Relaxed surfaces of CuBe2InS4 (I-42m)

Miller indices refer to the conventional cell with roughly a = 5.2 Å, c = 10.4 Å. A slab's termination, or an adsorbate's site, needn't be the most stable one. Unless it was free, the lattice is the bulk crystal's, which may come from another functional.

A (110) slab (6 Be, 3 Cu, 3 In and 12 S atoms), relaxed in r2SCAN with the first 8 atoms held:
24
Lattice="6.4499 0 0 -2.3488 6.007 0 0 0 23.5353" pbc="T T F"
In 0 0 10.807
S -0.172 2.444 10.807
Cu 2.051 3.003 10.807
S 1.762 5.277 10.807
S 3.306 2.146 12.521
Be 3.225 0 12.625
Be -1.174 3.003 12.625
S -1.093 5.15 12.729
S -0.377 2.295 7.153
S 1.827 5.522 7.153
In 1.76 3.202 7.604
Cu 6.218 0.158 7.69
S -1.069 5.133 8.874
Be -1.161 2.983 8.954
Be 0.9 6.001 8.954
S 3.324 2.134 9.088
S -0.271 2.219 14.398
S 1.936 5.451 14.398
In 2.048 3.005 14.493
Cu -2.216 5.916 14.638
Be 2.947 0.119 15.826
Be 5.063 3.219 15.826
S 3.327 2.132 16.41
S -1.043 5.116 16.444

A (102) slab (12 Be, 6 Cu, 6 In and 24 S atoms), relaxed in r2SCAN:
48
Lattice="5.1431 0 0 0 14.809 0 0 0 23.9571" pbc="T T F"
S 3.931 1.693 7.025
S 4.166 9.233 7.101
S 3.718 5.903 7.394
S 3.735 13.214 7.412
Cu 4.775 11.278 7.743
Be 4.843 0.018 7.798
In 4.781 3.764 7.809
Be 4.92 7.536 7.871
S 1.397 0.162 9.01
Cu 2.772 2.059 8.996
In 2.695 9.583 9.031
Be 2.608 13.159 9.125
Be 2.609 5.775 9.205
S 1.345 7.46 9.171
S 1.231 11.525 9.313
S 1.459 3.96 9.408
S 4.018 5.709 10.857
Cu 0.035 7.704 11.041
S 3.81 13.037 10.985
In 0.079 0.208 11.082
S 3.869 2.284 11.081
Be 0.091 3.942 11.115
Be 0.028 11.353 11.091
S 3.934 9.605 11.193
Be 2.662 2.196 12.842
S 1.363 11.342 12.764
S 1.298 3.854 12.876
In 2.65 5.93 12.875
Be 2.6 9.594 12.866
Cu 2.606 13.243 12.916
S 1.238 7.91 12.972
S 1.446 0.429 13.1
S 4.03 2.178 14.549
S 3.802 9.422 14.644
Be 0.037 0.363 14.752
Be 0.036 7.788 14.832
S 3.916 13.487 14.786
S 3.969 5.976 14.947
In 0.123 11.364 14.926
Cu 0.201 4.079 14.961
In 2.209 2.374 16.148
Be 2.349 13.411 16.086
Be 2.271 6.12 16.159
Cu 2.203 9.669 16.214
S 1.163 7.733 16.545
S 1.147 0.235 16.563
S 1.359 4.445 16.932
S 1.594 11.714 16.856

A (101) slab (12 Be, 6 Cu, 6 In and 24 S atoms), relaxed in r2SCAN with the first 22 atoms held:
48
Lattice="6.4499 0 0 -2.3488 9.4332 0 0 0 28.2348" pbc="T T F"
S 0.172 1.247 11.371
S 2.222 5.964 11.371
Cu 4.399 0.891 11.802
Cu 0 5.608 11.802
S 3.144 2.759 12.233
S -1.255 7.476 12.233
Be 1.174 2.293 12.96
Be 3.225 7.01 12.96
S 0.289 4.16 13.554
S 2.339 8.877 13.554
In 4.399 3.695 14.117
In 0 8.412 14.117
S 1.093 1.007 14.68
S 3.144 5.723 14.68
Be 5.574 0.381 15.275
Be 1.174 5.098 15.275
S 4.571 2.139 16.002
S 0.172 6.856 16.002
Cu 2.349 1.783 16.433
Cu 4.399 6.5 16.433
S 1.093 3.651 16.864
S 3.144 8.367 16.864
S 5.057 1.875 7.547
S 0.71 6.26 7.577
Cu 6.115 0.085 7.858
Be -0.854 6.182 8.744
Be 3.49 1.617 8.838
S 2.415 3.338 8.892
S 4.421 7.883 9.011
In 1.969 7.319 9.306
In 0.089 2.757 9.361
S 3.154 0.002 10.058
S 5.191 4.712 10.108
Be 3.18 4.201 10.669
Be -1.183 8.943 10.713
Be 1.201 7.894 17.505
Be 5.597 3.161 17.581
S 2.587 0.235 18.128
S 4.563 5 18.177
In 2.242 4.358 18.94
In -2.125 9.379 18.86
S 1.006 6.557 19.224
S 5.475 2.012 19.348
Be 3.478 1.582 19.422
Be -1.027 6.309 19.47
Cu 2.627 7.238 20.386
S 2.341 2.676 20.61
S -1.797 7.7 20.718

A (111) slab (12 Be, 6 Cu, 6 In and 24 S atoms), relaxed in r2SCAN with the first 20 atoms held:
48
Lattice="7.2734 0 0 -3.6367 11.2573 0 0 0 24.2958" pbc="T T F"
Be 1.818 1.933 10.242
Be 5.455 1.933 10.242
S -1.715 8.644 10.612
S 1.715 8.644 10.612
Cu 0 10.082 11.103
In 3.637 10.082 11.103
S 3.637 5.926 11.496
S 0 5.859 11.692
Be -1.818 6.974 11.963
Be 1.818 6.974 11.963
S 1.715 2.428 12.333
S 5.559 2.428 12.333
Cu 0 3.866 12.824
In 3.637 3.866 12.824
S 0 10.967 13.217
S 3.637 10.9 13.413
Be 1.818 0.758 13.684
Be 5.455 0.758 13.684
S -1.922 7.469 14.053
S 1.922 7.469 14.053
S -1.978 9.657 7.135
S 1.978 9.657 7.135
S 0 7.033 7.979
In 0 10.645 8.004
Cu 3.637 10.775 8.034
S 3.637 6.926 8.191
Be -1.859 7.993 8.457
Be 1.859 7.993 8.457
S 1.94 3.538 8.963
S 5.333 3.538 8.963
In 0 4.99 9.299
Cu 3.637 4.998 9.298
S 0 0.901 9.744
S 3.637 0.823 9.955
In 0 8.915 14.603
Cu 3.637 8.962 14.757
Be -1.742 5.642 14.91
Be 1.742 5.642 14.91
S 0 4.642 15.143
S 3.637 4.687 15.247
S 1.791 1.281 15.722
S 5.483 1.281 15.722
Cu 3.637 2.483 15.726
Be -1.871 10.688 16.568
Be 1.871 10.688 16.568
S 0 9.709 16.92
S 3.637 9.718 16.92
In 0 2.708 17.293
